Relaxed structures: amorphous Ge21Sb20Te59

A learned potential made each cell by melting and quenching, and DFT then relaxed it at 0 K.

A cell of the glass, with its volume free (Ge21Sb20Te59), relaxed in r2SCAN+rVV10:
100
Lattice="15.0455 0 0 0 15.0455 0 0 0 15.0455" pbc="T T T"
Te 0.455 0.859 0.246
Sb 14.706 12.38 0.185
Ge 11.006 3.144 0.291
Te 0.589 7.029 0.286
Te 7.503 13.219 0.308
Ge 11.245 14.258 0.322
Sb 0.549 4.144 0.403
Sb 2.791 9.332 0.563
Ge 4.339 6.331 0.676
Te 9.696 7.67 0.768
Te 3.446 3.685 0.872
Ge 8.094 0.795 1.065
Te 12.619 1.94 1.92
Sb 11.248 9.791 1.896
Te 9.14 3.959 1.959
Te 12.791 12.741 2.306
Te 1.61 11.209 2.404
Te 5.857 0.584 2.639
Sb 3.856 13.155 2.671
Te 6.105 6.427 2.82
Te 6.649 10.967 2.932
Sb 12.565 5.655 3.031
Te 9.515 14.784 3.144
Ge 5.955 3.346 3.207
Te 2.226 0.427 3.307
Te 13.298 8.344 3.438
Te 0.095 4.529 3.627
Sb 10.337 2.431 4.021
Te 13.314 14.645 4.28
Te 2.727 7.951 4.397
Ge 0.581 13.42 4.748
Te 3.685 3.592 4.84
Ge 4.473 6.051 4.85
Te 9.003 8.04 4.824
Sb 6.272 9.004 4.935
Ge 7.453 14.977 4.946
Te 10.318 11.607 5.016
Ge 7.769 12.364 4.963
Te 7.707 3.074 5.321
Sb 0.469 6.703 5.49
Te 4.04 12.726 5.575
Te 11.726 5 5.707
Sb 3.233 0.35 5.996
Te 14.973 10.894 5.983
Ge 13.481 2.826 6.135
Sb 8.568 5.839 6.688
Ge 9.572 9.784 6.889
Te 6.819 10.889 7.041
Te 0.654 14.856 7.06
Te 10.09 14.931 7.067
Te 5.734 6.566 7.166
Te 12.304 8.613 7.195
Sb 1.855 5.378 7.658
Ge 11.679 1.882 7.821
Sb 12.906 11.333 7.906
Sb 1.801 11.851 8.02
Te 6.4 0.442 8.159
Sb 5.473 3.243 8.155
Te 14.783 3.677 8.359
Te 3.222 9.318 8.488
Te 9.943 3.651 8.866
Te 0.918 7.841 8.902
Te 8.706 7.468 9.147
Ge 8.968 0.556 9.49
Ge 11.236 8.023 9.499
Te 3.144 2.335 9.609
Sb 8.735 10.815 9.949
Te 12.179 0.47 10.03
Te 14.789 11.324 9.988
Ge 4.801 0.398 10.236
Te 6.845 4.157 10.52
Te 3.74 13.112 10.495
Te 12.957 6.351 10.553
Ge 11.277 4.375 11.012
Te 11.32 10.197 10.966
Te 8.827 13.353 11.18
Te 1.081 14.969 11.436
Te 3.787 6.858 11.504
Ge 12.192 2.215 12.004
Sb 4.886 9.648 12.049
Te 7.731 9.425 12.22
Te 6.272 0.98 12.348
Ge 5.092 4.688 12.395
Te 0.949 4.01 12.548
Te 9.44 5.419 12.554
Sb 1.047 7.295 12.556
Sb 6.149 13.23 12.769
Ge 14.165 0.868 12.953
Te 1.663 10.115 13.099
Te 12.809 13.65 13.208
Ge 3.317 3.053 13.284
Te 10.04 1.571 13.435
Ge 2.479 0.629 13.562
Sb 11.308 7.278 13.556
Te 12.717 4.912 14.421
Te 6.537 5.461 14.379
Te 3.696 13.605 14.543
Te 12.983 10.103 14.66
Te 9.912 11.936 14.712
Te 5.452 10.039 14.764

A cell of the glass, with its volume free (Ge21Sb20Te59), relaxed in r2SCAN+rVV10:
100
Lattice="14.9974 0 0 0 14.9974 0 0 0 14.9974" pbc="T T T"
Ge 1.613 14.38 0.016
Sb 9.468 4.723 0.115
Te 14.215 13.318 0.111
Sb 13.614 1.366 0.18
Te 1.406 1.965 0.524
Te 7.658 6.817 0.709
Sb 8.391 12.462 0.762
Te 10.715 10.844 1.088
Te 4.123 4.463 1.231
Te 3.411 13.139 1.464
Te 8.046 2.825 1.572
Te 0.959 7.529 1.722
Ge 13.786 9.365 1.771
Te 6.314 11.061 1.999
Sb 5.016 0.425 2.122
Te 11.562 5.422 2.129
Ge 3.18 9.149 2.42
Ge 6.513 5.115 2.532
Te 12.276 1.601 2.684
Ge 10.037 7.758 2.675
Ge 13.463 13.313 2.764
Te 0.482 4.176 3.15
Te 0.28 11.239 3.115
Te 8.982 13.927 3.231
Ge 3.157 4.009 3.562
Te 0.595 14.756 3.699
Te 4.983 7.594 3.821
Sb 6.286 13.341 3.918
Te 12.426 8.68 4.113
Sb 11.008 11.279 4.117
Te 3.489 1.552 4.429
Ge 10.609 4.652 4.457
Ge 7.097 2.443 4.585
Sb 14.154 2.139 4.818
Te 0.671 6.456 4.819
Te 8.837 6.495 4.808
Te 8.549 10.22 5.039
Te 9.769 2.279 5.174
Sb 3.968 11.256 5.319
Sb 3.544 5.849 5.534
Sb 14.544 11.175 5.93
Te 12.763 4.736 5.966
Ge 0.72 13.597 6.115
Te 1.841 9.483 6.195
Te 6.729 0.364 6.338
Te 6.06 4.187 6.476
Te 11.419 12.989 6.646
Ge 4.582 1.937 6.929
Te 3.156 13.41 7.013
Te 1.257 3.702 7.209
Ge 8.703 12.72 7.252
Sb 8.834 8.515 7.354
Te 5.595 10.29 7.423
Te 14.37 0.067 7.827
Sb 11.54 2.88 7.78
Te 11.668 8.174 7.754
Ge 3.642 8.452 8.103
Te 9.4 4.651 8.229
Te 0.001 7.463 8.171
Sb 1.835 1.397 8.766
Te 9.236 0.033 8.861
Sb 12.008 11.466 9.191
Te 8.881 10.8 9.317
Te 4.178 5.696 9.405
Ge 11.213 6.15 9.393
Te 14.89 11.704 9.356
Ge 0.826 5.162 9.51
Te 13.044 4.356 9.951
Te 4.987 1.566 10.088
Ge 0.358 9.179 10.112
Sb 6.588 4.309 10.293
Ge 11.133 13.877 10.285
Te 7.676 7.084 10.409
Te 2.962 9.519 10.518
Ge 6.553 10.337 10.718
Te 5.62 12.858 10.69
Te 12.887 0.625 11.058
Te 1.167 2.503 11.309
Sb 7.468 0.192 11.389
Te 10.105 6.776 11.748
Sb 4.192 6.883 12.003
Te 8.9 2.843 12.163
Te 12.058 10.831 12.201
Ge 14.015 9.081 12.258
Te 9.713 13.344 12.506
Te 2.472 14.024 12.529
Sb 3.76 1.925 12.613
Ge 11.246 1.917 12.678
Te 1.583 6.123 12.748
Te 5.602 4.411 13
Te 7.617 10.234 13.274
Te 13.013 7.071 13.476
Sb 4.871 12.725 13.506
Sb 10.222 9.116 13.672
Te 0.737 10.423 13.669
Te 12.772 3.737 13.756
Te 6.303 0.097 14.187
Ge 1.845 8.187 14.357
Te 10.709 0.04 14.494
Te 4.278 8.86 14.903

A cell of the glass, with its volume free (Ge21Sb20Te59), relaxed in r2SCAN+rVV10:
100
Lattice="14.9433 0 0 0 14.9433 0 0 0 14.9433" pbc="T T T"
Te 14.88 5.756 0.217
Te 6.932 13.497 0.156
Te 3.579 0.898 0.536
Sb 7.175 2.658 0.866
Te 4.485 4.604 0.861
Te 9.783 1.258 1.029
Te 1.768 12.427 1.039
Ge 7.682 10.485 1.21
Ge 1.765 7.519 1.265
Te 4.983 9.601 1.25
Te 13.374 0.773 1.451
Ge 12.754 13.127 1.554
Te 10.491 11.828 1.88
Sb 6.513 6.55 2.015
Ge 5.125 14.192 1.953
Te 0.49 3.801 2.12
Ge 8.629 14.043 2.231
Sb 11.668 8.853 2.341
Te 0.079 9.21 2.42
Te 8.49 4.548 2.476
Sb 0.958 14.684 2.664
Ge 2.833 5.126 2.947
Te 8.828 8.471 2.868
Sb 3.956 11.975 3.087
Te 12.494 6.143 3.503
Te 6.614 0.676 3.635
Te 14.103 12.678 3.808
Sb 11.519 3.141 3.921
Te 3.516 2.758 4.166
Te 6.766 11.578 4.42
Te 10.449 0.414 4.6
Te 5.294 6.447 4.588
Ge 6.069 3.763 4.718
Ge 0.287 8.218 4.846
Te 3.085 13.969 5.04
Ge 14.935 5.537 5.2
Te 13.923 2.438 5.339
Te 2.508 9.716 5.254
Te 13.172 9.646 5.796
Sb 11.351 6.97 5.95
Sb 5.84 13.747 6.02
Te 10.08 4.197 6.19
Sb 12.576 14.198 6.189
Sb 5.728 9.397 6.382
Ge 2.021 2.455 6.46
Te 10.764 11.953 6.493
Te 2.31 5.143 6.965
Te 8.367 8.599 7.004
Ge 9.258 0.78 7.08
Te 1.129 13.239 7.401
Te 13.617 6.199 7.534
Te 5.905 3.439 7.552
Ge 2.374 10.932 7.561
Te 8.523 13.226 7.619
Ge 7.191 6.237 7.669
Sb 12.55 3.316 7.829
Te 4.063 1.307 7.888
Te 4.897 11.581 8.181
Ge 13.462 9.686 8.534
Te 11.414 0.585 8.612
Te 4.843 7.398 8.572
Ge 8.124 2.342 8.835
Te 13.88 12.423 9.112
Te 1.182 9.279 9.231
Te 0.124 2.382 9.385
Ge 1.49 4.652 9.414
Te 8.657 10.662 9.904
Te 7.094 0.048 10.065
Te 7.886 5.824 10.336
Ge 10.944 12.163 10.352
Te 11.146 3.809 10.581
Te 3.824 4.355 10.631
Sb 6.406 8.401 10.837
Sb 2.935 1.622 10.989
Te 0.168 6.229 11.07
Sb 10.534 6.521 11.095
Ge 14.868 11.013 11.33
Te 12.239 9.967 11.463
Te 4.511 10.673 11.704
Te 1.742 13.62 11.742
Ge 13.816 3.286 11.813
Te 12.858 0.661 12.029
Sb 7.639 11.967 12.198
Te 5.428 0.849 12.252
Te 10.135 13.277 12.754
Sb 2.154 5.462 13.029
Te 5.35 6.903 13.045
Sb 10.104 2.138 13.064
Te 1.401 2.65 13.342
Te 7.768 3.872 13.273
Ge 4.164 9.129 13.741
Te 8.401 9.584 13.657
Sb 14.873 14.757 13.744
Sb 3.707 13.463 13.811
Te 1.586 8.877 13.858
Ge 11.07 10.886 13.928
Sb 9.979 6.135 14.028
Te 13.669 12.077 14.23
Te 11.838 3.985 14.378
Te 12.186 8.074 14.65

A cell of the glass, with its volume free (Ge21Sb20Te59), relaxed in r2SCAN+rVV10:
100
Lattice="15.0323 0 0 0 15.0323 0 0 0 15.0323" pbc="T T T"
Sb 8.971 1.128 0.118
Te 7.938 9.852 0.131
Te 4.265 11.704 0.245
Ge 12.522 2.266 0.583
Te 1.301 8.948 0.646
Te 10.514 3.97 0.665
Te 13.537 6.031 0.673
Sb 4.941 14.566 0.699
Ge 9.716 11.849 0.857
Te 5.999 2.635 1.143
Sb 5.391 7.691 1.41
Te 2.322 0.698 1.528
Te 0.104 12.665 1.461
Te 8.275 7.376 1.59
Ge 2.212 11.125 1.724
Ge 0.181 4.037 1.824
Sb 3.35 3.613 2.221
Te 12.088 9.887 2.267
Sb 5.736 10.31 2.73
Ge 13.291 7.612 2.782
Te 13.534 2.258 2.972
Te 9.311 0.831 3.143
Ge 10.505 3.511 3.381
Te 5.61 14.117 3.432
Te 7.982 4.769 3.522
Te 4.449 6.107 3.52
Te 0.739 7.366 3.738
Sb 6.765 1.821 3.784
Ge 2.943 14.7 3.969
Te 3.233 10.719 4.101
Sb 9.407 9.186 4.307
Te 11.649 6.362 4.412
Te 8.729 12.071 4.371
Te 14.871 10.746 4.736
Sb 14.903 13.611 4.704
Te 6.651 8.776 5.123
Te 0.392 4.97 5.163
Te 3.413 1.928 5.425
Te 12.159 14.716 5.395
Ge 0.766 1.363 5.836
Sb 8.588 5.565 6.208
Ge 10.694 12.615 6.15
Sb 2.931 7.825 6.315
Ge 13.164 5.487 6.508
Ge 12.212 10.657 6.644
Te 10.085 3.183 6.708
Ge 7.5 10.924 6.694
Ge 0.716 9.317 6.798
Te 7.194 0.013 7.072
Te 9.791 9.386 7.199
Te 1.01 13.984 7.22
Te 4.611 12.581 7.537
Te 13.601 7.969 7.61
Te 6.358 4.587 7.68
Te 0.024 2.762 7.977
Ge 9.338 13.722 7.971
Te 1.948 5.96 8.219
Sb 13.213 14.695 8.218
Te 4.882 8.539 8.312
Sb 8.066 2.286 8.662
Sb 2.879 2.347 8.946
Te 10.636 6.373 8.99
Te 12.578 12.002 8.999
Te 0.988 10.603 9.095
Ge 3.633 10.721 9.125
Sb 11.888 3.798 9.264
Te 10.553 0.447 9.472
Te 8.5 11.94 9.728
Sb 6.018 13.306 9.891
Ge 8.079 5.185 10.09
Ge 0.203 7.876 10.118
Te 7.821 7.866 10.19
Sb 2.142 14.866 10.233
Sb 3.864 6.428 10.276
Te 5.428 1.668 10.478
Te 14.553 0.657 10.963
Te 13.737 5.306 11.113
Te 2.215 3.979 11.271
Ge 11.835 7.102 11.319
Te 13.179 9.298 11.408
Te 4.582 11.322 11.444
Te 11.071 3.335 12.036
Te 8.542 2.151 12.24
Te 2.358 7.988 12.153
Te 6.113 7.731 12.403
Te 0.518 11.825 12.518
Ge 9.069 9.557 12.636
Sb 4.53 3.167 12.789
Te 7.001 4.96 12.771
Te 2.881 0.267 12.963
Te 10.139 7.132 13.291
Sb 0.768 5.754 13.526
Te 11.075 11.399 13.532
Sb 0.174 14.419 13.497
Te 14.78 2.86 14.368
Ge 12.399 9.275 14.554
Te 11.572 0.025 14.738
Ge 14.541 10.7 14.713
Te 7.789 13.464 14.72
Te 3.269 5.285 14.875

A cell of the glass, with its volume free (Ge21Sb20Te59), relaxed in r2SCAN+rVV10:
100
Lattice="15.0646 0 0 0 15.0646 0 0 0 15.0646" pbc="T T T"
Te 1.962 4.209 0.091
Te 7.745 14.768 0.063
Te 11.572 10.835 0.268
Te 9.341 6.899 0.481
Sb 14.556 5.699 0.719
Te 12.972 3.365 0.963
Te 5.374 12.259 0.96
Sb 1.524 1.58 1.315
Ge 7.807 11.132 1.356
Ge 2.569 10.967 1.739
Te 4.329 1.437 1.824
Te 0.192 9.594 1.892
Sb 13.255 12.448 1.947
Sb 3.969 8.28 2.035
Te 11.355 14.637 1.998
Te 5.306 5.526 2.105
Te 8.66 2.485 2.163
Ge 7.572 6.84 2.317
Sb 10.91 4.953 2.498
Te 12.359 7.434 2.6
Te 6.568 9.194 3.025
Te 1.04 5.727 3.052
Te 1.732 13.152 3.101
Sb 13.299 1.839 3.769
Te 8.119 13.452 3.825
Sb 4.416 13.593 3.945
Te 1.056 1.905 4.104
Sb 7.401 1.203 4.295
Te 8.56 5.686 4.522
Te 12.304 11.563 4.55
Sb 13.999 6.534 4.741
Ge 5.462 6.263 4.927
Te 12.286 4.238 5.15
Te 4.7 11.185 5.444
Ge 10.666 14.502 5.504
Te 2.99 7.385 5.591
Te 9.458 10.009 5.627
Te 4.673 3.815 5.807
Te 0.853 10.24 5.832
Sb 14.469 12.995 5.8
Ge 3.704 0.291 6.028
Te 9.482 1.856 6.042
Sb 7.309 12.279 6.291
Te 13.072 0.487 6.439
Ge 8.855 7.598 6.389
Sb 13.386 9.222 6.667
Te 0.532 4.408 7.036
Ge 2.958 5.285 7.115
Te 6.005 14.839 7.391
Te 6.475 7.964 7.461
Te 2.245 13.557 7.458
Te 9.669 13.625 7.941
Te 10.575 6.708 8.13
Te 7.174 3.763 8.219
Te 13.203 11.651 8.26
Sb 2.048 9.329 8.365
Ge 4.772 12.664 8.504
Ge 10.52 11.167 8.639
Te 14.798 7.687 8.742
Ge 14.852 2.495 8.896
Te 11.244 2.732 9.078
Ge 6.258 6.006 9.195
Te 2.517 2.13 9.29
Te 3.666 5.881 9.635
Ge 9.343 8.572 9.697
Te 7.115 11.28 9.83
Ge 8.921 3.268 10.101
Sb 1.967 14.525 10.214
Te 13.862 14.719 10.219
Ge 5.31 1.488 10.415
Sb 11.11 0.227 10.475
Te 1.466 11.096 10.546
Te 5.136 9.539 10.59
Te 7.963 0.877 10.989
Sb 13.958 9.708 10.966
Te 4.626 13.862 11.027
Te 14.423 3.792 11.272
Te 7.467 6.921 11.37
Te 10.81 12.028 11.408
Te 11.057 8.536 11.839
Ge 9.078 4.902 11.991
Sb 2.181 3.372 12.077
Te 11.53 5.787 12.162
Ge 14.115 1.228 12.403
Sb 8.164 12.302 12.357
Te 0.149 7.931 12.832
Te 5.065 2.593 12.874
Te 1.67 0.761 13.018
Te 11.247 1.496 13.182
Ge 13.35 11.226 13.384
Ge 8.622 1.57 13.453
Sb 4.949 10.687 13.474
Te 7.96 9.909 13.868
Te 13.923 13.704 14.134
Te 2.2 11.757 14.22
Te 4.329 8.067 14.339
Te 8.303 4.022 14.35
Ge 0.176 10.011 14.402
Ge 11.231 13.921 14.414
Sb 4.99 0.121 14.461

A cell of the glass, with its volume free (Ge21Sb20Te59), relaxed in r2SCAN+rVV10:
100
Lattice="14.9095 0 0 0 14.9095 0 0 0 14.9095" pbc="T T T"
Ge 4.446 6.787 0.09
Ge 7.413 9.501 0.199
Ge 7.782 13.56 0.166
Ge 0.011 5.703 0.356
Sb 10.141 9.24 0.445
Sb 11.055 0.221 0.478
Ge 3.934 0.425 0.533
Te 8.315 5.119 0.558
Te 2.863 8.992 0.66
Te 14.295 10.466 0.717
Ge 10.842 4.283 0.962
Ge 2.527 3.405 1.316
Ge 7.34 2.76 1.479
Te 14.458 3.392 1.525
Te 6.603 11.58 1.645
Te 2.587 12.854 1.67
Sb 12.562 7.899 1.878
Te 6.459 7.74 1.97
Te 13.627 14.545 1.956
Te 10.227 11.803 2.15
Te 3.309 5.724 2.395
Te 10.28 1.975 2.506
Te 0.471 7.11 2.532
Sb 4.475 9.655 3.039
Te 6.197 14.722 3.012
Te 11.289 5.742 3.249
Sb 12.861 11.99 3.301
Te 2.788 1.721 3.376
Ge 13.996 4.782 3.848
Te 6.01 3.875 3.858
Ge 8.892 14.272 3.898
Te 8.692 9.156 4.647
Te 1.55 9.978 4.712
Ge 13.866 0.338 4.762
Te 1.75 3.812 4.927
Ge 6.257 1.491 4.994
Te 4.517 7.53 5.143
Ge 7.996 11.856 5.138
Te 12.583 2.646 5.336
Te 8.162 5.088 5.305
Te 0.633 12.507 5.309
Te 11.727 13.731 5.402
Te 12.665 9.698 5.652
Te 5.456 11.48 5.764
Ge 7.029 7.444 5.91
Te 8.491 0.901 6.144
Te 4.103 0.949 6.469
Te 10.942 6.117 6.779
Te 1.241 6.832 6.762
Sb 14.758 3.246 7.128
Sb 10.236 9.073 7.136
Ge 13.568 11.813 7.184
Sb 2.733 9.276 7.294
Te 4.694 4.938 7.525
Te 0.773 0.648 7.615
Te 9.231 12.105 7.568
Ge 5.522 13.485 7.583
Sb 13.867 7.828 8.241
Te 3.101 12.541 8.435
Ge 4.806 2.523 8.504
Te 7.197 8.082 8.505
Ge 13.158 0.109 8.661
Te 0.43 10.166 8.901
Ge 2.341 5.324 8.962
Sb 7.679 5.312 9.065
Te 7.052 1.54 9.404
Te 7.168 11.937 9.428
Te 10.509 5.927 9.548
Sb 10.356 2.708 9.676
Te 13.173 2.615 9.822
Te 11.411 10.619 10.007
Te 10.327 14.653 10.053
Te 3.472 7.416 10.281
Te 14.307 6.23 10.6
Te 3.438 2.919 10.706
Te 14.11 13.525 10.774
Sb 1.214 0.722 11.044
Sb 3.423 13.707 10.974
Sb 8.806 9.744 11.208
Ge 7.933 13.999 11.263
Te 7.363 5.116 11.916
Sb 1.256 7.81 11.978
Sb 6.109 2.482 12.052
Te 13.108 9.941 12.09
Ge 11.862 14.085 12.248
Te 2.09 11.631 12.395
Sb 10.253 3.427 12.538
Te 9.751 7.694 12.872
Te 5.984 9.363 12.877
Te 9.048 12.124 13.002
Te 12.547 1.694 13.303
Te 1.995 5.486 13.515
Te 8.607 1.385 13.57
Te 5.56 14.139 13.58
Te 1.678 0.987 13.939
Te 12.791 6.71 14.203
Sb 11.914 11.35 14.27
Sb 4.258 11.35 14.402
Sb 0.572 13.098 14.658
Te 4.956 3.137 14.864
